Relaxed structures from a DFT study of MeSH adsorbed on amorphous SiO2 with 4.1 F per nm²

They can include metastable forms and reference structures, such as a clean host or a free molecule. Learned potentials proposed many of the starting structures, and made any amorphous part.

A slab (CF6H10O54SSi29), relaxed in r2SCAN+rVV10 with the first 34 atoms held:
101
Lattice="12.0481 0 0 -0.1842 12.0409 0 0 0 31" pbc="T T F"
H 6.495 8.504 5
H 1.397 2.37 5.221
H 5.891 4.253 5.189
H 11.44 11.547 5.236
O 0.269 11.591 5.618
O 0.771 2.226 5.933
O 8.161 3.645 6.092
H 10.633 4.226 6.212
Si 6.606 3.958 6.436
Si 6.571 8.685 6.449
Si 0.771 0.764 6.654
O 7.192 10.182 6.744
H 2.94 4.14 6.884
Si 9.444 3.98 7.027
O 5.941 2.668 7.147
O 7.549 7.546 7.092
O 5.076 8.57 7.086
O 2.237 0.405 7.21
O 6.488 5.182 7.481
O 9.145 0.083 7.704
O 11.695 0.874 7.784
O 9.067 5.368 7.81
O 3.884 10.753 7.875
O 9.703 2.679 7.951
Si 7.654 6.183 7.968
Si 7.948 10.878 8
Si 3.326 0.06 8.346
Si 10.2 1.178 8.301
Si 4.285 9.267 8.312
O 8.806 9.659 8.647
O 2.967 8.441 8.835
O 6.863 11.426 9.101
O 5.329 9.28 9.562
O 2.308 11.819 9.685
Si 3.008 4.303 8.327
O 3.028 5.899 8.457
O 4.475 1.16 8.657
Si 5.355 2.515 8.659
O 4.37 3.739 8.99
O 1.783 3.626 9.141
O 7.314 6.458 9.52
Si 2.854 7.022 9.573
O 6.535 2.63 9.777
O 10.345 1.101 9.904
Si 9.187 9.487 10.223
O 1.407 6.789 10.274
O 10.662 10.039 10.501
O 11.736 3.277 10.565
O 4.131 7.034 10.586
Si 1.306 3.319 10.663
O 9.013 7.97 10.739
Si 7.1 11.496 10.709
O 9.044 3.185 10.763
Si 10.456 2.366 10.921
Si 4.974 8.397 10.922
Si 7.607 2.449 10.974
Si 7.671 7.086 10.956
Si 2.007 0.297 11.134
O 7.949 0.874 11.052
O 8.148 10.354 11.1
O 1.993 1.93 11.163
O 0.321 11.829 11.354
O 6.41 7.951 11.521
O 1.713 4.58 11.635
Si 1.176 6.118 11.737
O 5.849 11.353 11.732
Si 11.414 10.624 11.806
O 4.002 9.255 11.881
O 7.997 5.928 12.028
O 2.763 11.613 12.242
O 11.705 6.106 12.334
O 0.228 9.362 12.335
O 10.708 1.835 12.414
O 7.075 2.815 12.465
O 1.919 7.186 12.724
O 10.366 11.264 12.883
Si 3.355 10.28 12.96
Si 1.129 8.483 13.355
Si 5.894 11.377 13.375
Si 10.249 0.714 13.468
H 3.979 2.237 13.477
Si 8.537 5.665 13.512
F 9.169 4.221 13.578
H 3.055 3.724 13.722
O 8.715 1.054 13.831
Si 7.355 1.923 13.805
O 6.169 0.838 13.927
Si 11.304 6.484 13.879
O 9.707 6.689 13.943
O 2.266 9.497 13.877
F 7.12 10.523 13.862
O 4.542 10.739 13.943
C 3.36 2.788 14.183
O 0.057 7.806 14.379
S 1.928 1.728 14.524
F 7.359 5.762 14.532
F 11.065 0.859 14.801
F 11.717 5.282 14.809
F 7.27 2.876 15.043
H 3.94 2.974 15.085
H 1.215 2.61 15.241

A slab (CF6H10O54SSi29), relaxed in r2SCAN+rVV10 with the first 34 atoms held:
101
Lattice="12.0481 0 0 -0.1842 12.0409 0 0 0 31" pbc="T T F"
H 6.495 8.504 5
H 1.397 2.37 5.221
H 5.891 4.253 5.189
H 11.44 11.547 5.236
O 0.269 11.591 5.618
O 0.771 2.226 5.933
O 8.161 3.645 6.092
H 10.633 4.226 6.212
Si 6.606 3.958 6.436
Si 6.571 8.685 6.449
Si 0.771 0.764 6.654
O 7.192 10.182 6.744
H 2.94 4.14 6.884
Si 9.444 3.98 7.027
O 5.941 2.668 7.147
O 7.549 7.546 7.092
O 5.076 8.57 7.086
O 2.237 0.405 7.21
O 6.488 5.182 7.481
O 9.145 0.083 7.704
O 11.695 0.874 7.784
O 9.067 5.368 7.81
O 3.884 10.753 7.875
O 9.703 2.679 7.951
Si 7.654 6.183 7.968
Si 7.948 10.878 8
Si 3.326 0.06 8.346
Si 10.2 1.178 8.301
Si 4.285 9.267 8.312
O 8.806 9.659 8.647
O 2.967 8.441 8.835
O 6.863 11.426 9.101
O 5.329 9.28 9.562
O 2.308 11.819 9.685
Si 3.008 4.303 8.327
O 3.027 5.899 8.457
O 4.475 1.16 8.657
Si 5.355 2.515 8.659
O 4.37 3.74 8.99
O 1.783 3.626 9.141
O 7.314 6.458 9.52
Si 2.854 7.022 9.573
O 6.536 2.63 9.777
O 10.345 1.101 9.904
Si 9.187 9.487 10.223
O 1.408 6.789 10.274
O 10.662 10.039 10.5
O 11.737 3.277 10.566
O 4.131 7.034 10.586
Si 1.306 3.319 10.663
O 9.012 7.97 10.739
Si 7.1 11.496 10.709
O 9.044 3.185 10.763
Si 10.457 2.366 10.921
Si 4.974 8.397 10.922
Si 7.607 2.449 10.973
Si 7.671 7.086 10.956
Si 2.007 0.297 11.134
O 7.949 0.874 11.052
O 8.148 10.354 11.1
O 1.993 1.93 11.164
O 0.321 11.829 11.354
O 6.41 7.951 11.521
O 1.714 4.58 11.636
Si 1.176 6.118 11.737
O 5.849 11.353 11.732
Si 11.414 10.624 11.806
O 4.001 9.255 11.881
O 7.997 5.928 12.028
O 2.762 11.613 12.242
O 11.705 6.105 12.335
O 0.228 9.362 12.335
O 10.708 1.834 12.414
O 7.074 2.816 12.464
O 1.919 7.185 12.725
O 10.366 11.264 12.883
Si 3.355 10.28 12.96
Si 1.129 8.483 13.355
Si 5.893 11.378 13.375
Si 10.248 0.713 13.468
H 3.976 2.243 13.504
Si 8.537 5.665 13.512
F 9.17 4.221 13.578
H 3.046 3.728 13.744
O 8.713 1.054 13.83
Si 7.354 1.923 13.805
O 6.168 0.839 13.926
Si 11.304 6.483 13.879
O 9.708 6.688 13.943
O 2.266 9.497 13.877
F 7.12 10.525 13.862
O 4.542 10.739 13.943
C 3.349 2.792 14.206
O 0.057 7.806 14.379
S 1.916 1.728 14.53
F 7.359 5.762 14.532
F 11.062 0.858 14.803
F 11.717 5.283 14.809
F 7.27 2.875 15.043
H 3.921 2.975 15.113
H 1.198 2.604 15.25
